Relaxed structures from a DFT study of Al(CH3)F adsorbed on Ru(0001)

They can include metastable forms and reference structures, such as a clean host or a free molecule. Learned potentials proposed many of the starting structures, and made any amorphous part.

A slab (AlCFH3Ru64), relaxed in rev-vdW-DF2 with the first 32 atoms held:
70
Lattice="10.8425 0 0 -5.4212 9.3898 0 0 0 25" pbc="T T F"
Ru 0 1.565 6
Ru 2.711 1.565 6
Ru 5.421 1.565 6
Ru 8.132 1.565 6
Ru -1.355 3.912 6
Ru 1.355 3.912 6
Ru 4.066 3.912 6
Ru 6.777 3.912 6
Ru -2.711 6.26 6
Ru 0 6.26 6
Ru 2.711 6.26 6
Ru 5.421 6.26 6
Ru -4.066 8.607 6
Ru -1.355 8.607 6
Ru 1.355 8.607 6
Ru 4.066 8.607 6
Ru 1.355 0.783 8.138
Ru 4.066 0.783 8.138
Ru 6.777 0.783 8.138
Ru 9.487 0.783 8.138
Ru 0 3.13 8.138
Ru 2.711 3.13 8.138
Ru 5.421 3.13 8.138
Ru 8.132 3.13 8.138
Ru -1.355 5.477 8.138
Ru 1.355 5.477 8.138
Ru 4.066 5.477 8.138
Ru 6.777 5.477 8.138
Ru -2.711 7.825 8.138
Ru 0 7.825 8.138
Ru 2.711 7.825 8.138
Ru 5.421 7.825 8.138
Ru 4.071 8.608 10.25
Ru 0.006 1.558 10.268
Ru 2.718 1.557 10.269
Ru 5.43 1.563 10.277
Ru 8.135 1.564 10.279
Ru -1.345 3.906 10.278
Ru 1.361 3.908 10.264
Ru 4.07 3.908 10.276
Ru 6.783 3.903 10.273
Ru -2.711 6.253 10.255
Ru 0.007 6.258 10.267
Ru 2.715 6.258 10.266
Ru 5.433 6.253 10.256
Ru -4.061 8.601 10.278
Ru -1.347 8.611 10.251
Ru 1.362 8.605 10.272
Ru 4.092 0.775 12.331
Ru 6.778 0.775 12.334
Ru 9.468 0.774 12.33
Ru -0.027 3.145 12.323
Ru 2.744 3.148 12.322
Ru 5.42 3.131 12.334
Ru 8.14 3.131 12.333
Ru -1.356 5.492 12.33
Ru 1.356 5.478 12.327
Ru 4.071 5.489 12.33
Ru 6.78 5.472 12.334
Ru -2.649 7.799 12.341
Ru -0.008 7.823 12.333
Ru 2.725 7.826 12.333
Ru 5.367 7.796 12.346
Ru 1.358 0.833 12.427
Al -4.054 8.541 14.323
H 1.33 2.455 14.486
C 1.351 1.358 14.642
H 0.459 1.158 15.264
H 2.256 1.188 15.253
F -4.051 8.113 15.931

A slab (AlCFH3Ru64), relaxed in rev-vdW-DF2 with the first 32 atoms held:
70
Lattice="10.8425 0 0 -5.4212 9.3898 0 0 0 25" pbc="T T F"
Ru 0 1.565 6
Ru 2.711 1.565 6
Ru 5.421 1.565 6
Ru 8.132 1.565 6
Ru -1.355 3.912 6
Ru 1.355 3.912 6
Ru 4.066 3.912 6
Ru 6.777 3.912 6
Ru -2.711 6.26 6
Ru 0 6.26 6
Ru 2.711 6.26 6
Ru 5.421 6.26 6
Ru -4.066 8.607 6
Ru -1.355 8.607 6
Ru 1.355 8.607 6
Ru 4.066 8.607 6
Ru 1.355 0.783 8.138
Ru 4.066 0.783 8.138
Ru 6.777 0.783 8.138
Ru 9.487 0.783 8.138
Ru 0 3.13 8.138
Ru 2.711 3.13 8.138
Ru 5.421 3.13 8.138
Ru 8.132 3.13 8.138
Ru -1.355 5.477 8.138
Ru 1.355 5.477 8.138
Ru 4.066 5.477 8.138
Ru 6.777 5.477 8.138
Ru -2.711 7.825 8.138
Ru 0 7.825 8.138
Ru 2.711 7.825 8.138
Ru 5.421 7.825 8.138
Ru 0.006 1.563 10.267
Ru 2.722 1.558 10.253
Ru 5.421 1.559 10.251
Ru 8.138 1.563 10.268
Ru -1.348 3.91 10.271
Ru 1.362 3.91 10.254
Ru 4.073 3.905 10.28
Ru 6.783 3.912 10.255
Ru -2.704 6.257 10.274
Ru 0.005 6.258 10.277
Ru 2.713 6.261 10.274
Ru 5.431 6.259 10.275
Ru -4.063 8.6 10.272
Ru -1.348 8.597 10.273
Ru 1.366 8.598 10.273
Ru 4.072 8.603 10.268
Ru 1.362 0.791 12.329
Ru 4.069 0.782 12.333
Ru 6.774 0.791 12.329
Ru 9.488 0.782 12.33
Ru 0.016 3.129 12.333
Ru 2.677 3.108 12.346
Ru 5.461 3.108 12.346
Ru 8.121 3.128 12.333
Ru -1.354 5.471 12.334
Ru 1.343 5.472 12.33
Ru 6.796 5.473 12.331
Ru -2.711 7.823 12.334
Ru 0.007 7.823 12.334
Ru 2.703 7.84 12.33
Ru 5.436 7.841 12.33
Ru 4.067 5.502 12.361
Al 4.08 3.618 14.505
F 4.072 5.37 14.648
H 4.015 1.642 16.136
C 4.066 2.734 16.247
H 4.977 2.986 16.812
H 3.198 3.067 16.837

A slab (AlCFH3Ru64), relaxed in rev-vdW-DF2 with the first 32 atoms held:
70
Lattice="10.8425 0 0 -5.4212 9.3898 0 0 0 25" pbc="T T F"
Ru 0 1.565 6
Ru 2.711 1.565 6
Ru 5.421 1.565 6
Ru 8.132 1.565 6
Ru -1.355 3.912 6
Ru 1.355 3.912 6
Ru 4.066 3.912 6
Ru 6.777 3.912 6
Ru -2.711 6.26 6
Ru 0 6.26 6
Ru 2.711 6.26 6
Ru 5.421 6.26 6
Ru -4.066 8.607 6
Ru -1.355 8.607 6
Ru 1.355 8.607 6
Ru 4.066 8.607 6
Ru 1.355 0.783 8.138
Ru 4.066 0.783 8.138
Ru 6.777 0.783 8.138
Ru 9.487 0.783 8.138
Ru 0 3.13 8.138
Ru 2.711 3.13 8.138
Ru 5.421 3.13 8.138
Ru 8.132 3.13 8.138
Ru -1.355 5.477 8.138
Ru 1.355 5.477 8.138
Ru 4.066 5.477 8.138
Ru 6.777 5.477 8.138
Ru -2.711 7.825 8.138
Ru 0 7.825 8.138
Ru 2.711 7.825 8.138
Ru 5.421 7.825 8.138
Ru 8.134 1.554 10.244
Ru 0.011 6.263 10.244
Ru 0.005 1.56 10.269
Ru 2.712 1.564 10.267
Ru 5.427 1.564 10.275
Ru -1.353 3.911 10.259
Ru 1.362 3.91 10.269
Ru 4.072 3.907 10.265
Ru 6.782 3.91 10.269
Ru -2.706 6.257 10.269
Ru 2.718 6.256 10.279
Ru 5.429 6.256 10.268
Ru -4.058 8.605 10.265
Ru -1.352 8.603 10.275
Ru 1.363 8.603 10.267
Ru 4.073 8.603 10.279
Ru 1.354 0.78 12.332
Ru 4.062 0.785 12.33
Ru 6.775 0.783 12.33
Ru 9.488 0.795 12.328
Ru -0.004 3.133 12.337
Ru 2.712 3.133 12.332
Ru 5.414 3.107 12.334
Ru 8.145 3.091 12.336
Ru -1.315 5.486 12.336
Ru 1.345 5.47 12.328
Ru 4.038 5.472 12.323
Ru -2.695 7.843 12.334
Ru -0.001 7.826 12.33
Ru 2.717 7.821 12.33
Ru 5.412 7.851 12.323
Ru 6.74 5.498 12.437
Al -2.645 4.659 14.353
H 5.405 6.264 14.521
C 6.346 5.72 14.709
H 6.045 4.853 15.325
H 6.944 6.412 15.331
F -2.194 4.4 15.934

A slab (AlCFH3Ru64), relaxed in rev-vdW-DF2 with the first 32 atoms held:
70
Lattice="10.8425 0 0 -5.4212 9.3898 0 0 0 25" pbc="T T F"
Ru 0 1.565 6
Ru 2.711 1.565 6
Ru 5.421 1.565 6
Ru 8.132 1.565 6
Ru -1.355 3.912 6
Ru 1.355 3.912 6
Ru 4.066 3.912 6
Ru 6.777 3.912 6
Ru -2.711 6.26 6
Ru 0 6.26 6
Ru 2.711 6.26 6
Ru 5.421 6.26 6
Ru -4.066 8.607 6
Ru -1.355 8.607 6
Ru 1.355 8.607 6
Ru 4.066 8.607 6
Ru 1.355 0.783 8.138
Ru 4.066 0.783 8.138
Ru 6.777 0.783 8.138
Ru 9.487 0.783 8.138
Ru 0 3.13 8.138
Ru 2.711 3.13 8.138
Ru 5.421 3.13 8.138
Ru 8.132 3.13 8.138
Ru -1.355 5.477 8.138
Ru 1.355 5.477 8.138
Ru 4.066 5.477 8.138
Ru 6.777 5.477 8.138
Ru -2.711 7.825 8.138
Ru 0 7.825 8.138
Ru 2.711 7.825 8.138
Ru 5.421 7.825 8.138
Ru 0.006 1.572 10.248
Ru 5.429 1.576 10.248
Ru 2.714 1.556 10.267
Ru 8.139 1.564 10.268
Ru -1.349 3.914 10.278
Ru 1.36 3.902 10.274
Ru 4.076 3.9 10.272
Ru 6.784 3.914 10.277
Ru -2.704 6.248 10.284
Ru -0.002 6.259 10.269
Ru 2.715 6.265 10.264
Ru 5.435 6.261 10.27
Ru -4.059 8.598 10.258
Ru -1.352 8.597 10.258
Ru 1.363 8.6 10.266
Ru 4.072 8.601 10.266
Ru 1.294 0.764 12.34
Ru 4.135 0.762 12.335
Ru 6.775 0.781 12.326
Ru 9.492 0.781 12.326
Ru -0.027 3.104 12.337
Ru 5.455 3.108 12.335
Ru 8.134 3.129 12.332
Ru -1.359 5.483 12.335
Ru 4.069 5.469 12.347
Ru 6.788 5.481 12.333
Ru -2.705 7.825 12.342
Ru -0.007 7.841 12.327
Ru 5.432 7.841 12.328
Ru 2.714 7.871 12.322
Ru 2.714 3.202 12.42
Ru 1.356 5.466 12.351
C 2.708 4.719 14.055
Al 2.721 1.283 14.297
H 1.805 5.376 14.318
H 3.615 5.373 14.316
H 2.708 3.979 14.875
F 2.721 1.559 15.938

A slab (AlCFH3Ru64), relaxed in rev-vdW-DF2 with the first 32 atoms held:
70
Lattice="10.8425 0 0 -5.4212 9.3898 0 0 0 25" pbc="T T F"
Ru 0 1.565 6
Ru 2.711 1.565 6
Ru 5.421 1.565 6
Ru 8.132 1.565 6
Ru -1.355 3.912 6
Ru 1.355 3.912 6
Ru 4.066 3.912 6
Ru 6.777 3.912 6
Ru -2.711 6.26 6
Ru 0 6.26 6
Ru 2.711 6.26 6
Ru 5.421 6.26 6
Ru -4.066 8.607 6
Ru -1.355 8.607 6
Ru 1.355 8.607 6
Ru 4.066 8.607 6
Ru 1.355 0.783 8.138
Ru 4.066 0.783 8.138
Ru 6.777 0.783 8.138
Ru 9.487 0.783 8.138
Ru 0 3.13 8.138
Ru 2.711 3.13 8.138
Ru 5.421 3.13 8.138
Ru 8.132 3.13 8.138
Ru -1.355 5.477 8.138
Ru 1.355 5.477 8.138
Ru 4.066 5.477 8.138
Ru 6.777 5.477 8.138
Ru -2.711 7.825 8.138
Ru 0 7.825 8.138
Ru 2.711 7.825 8.138
Ru 5.421 7.825 8.138
Ru 0.008 1.567 10.245
Ru 2.713 6.252 10.245
Ru 2.723 1.561 10.277
Ru 5.419 1.566 10.27
Ru 8.139 1.56 10.273
Ru -1.352 3.907 10.273
Ru 1.364 3.908 10.266
Ru 4.076 3.904 10.277
Ru 6.783 3.91 10.268
Ru -2.707 6.258 10.268
Ru 0.007 6.26 10.273
Ru 5.427 6.254 10.269
Ru -4.058 8.605 10.269
Ru -1.35 8.603 10.268
Ru 1.363 8.604 10.273
Ru 4.069 8.605 10.263
Ru 1.349 0.777 12.33
Ru 4.048 0.779 12.33
Ru 9.516 0.788 12.343
Ru -0.002 3.124 12.33
Ru 2.715 3.127 12.333
Ru 5.416 3.147 12.33
Ru 8.146 3.142 12.334
Ru -1.357 5.479 12.33
Ru 1.36 5.482 12.33
Ru 4.067 5.486 12.33
Ru 6.777 5.475 12.333
Ru -2.709 7.826 12.333
Ru -0.004 7.807 12.334
Ru 2.721 7.797 12.343
Ru 5.419 7.826 12.336
Ru 6.759 0.792 12.359
Al 2.943 9.254 14.519
F 6.851 0.74 14.663
H 4.652 8.234 16.135
C 3.722 8.808 16.253
H 9.369 0.336 16.818
H 3.015 8.209 16.849
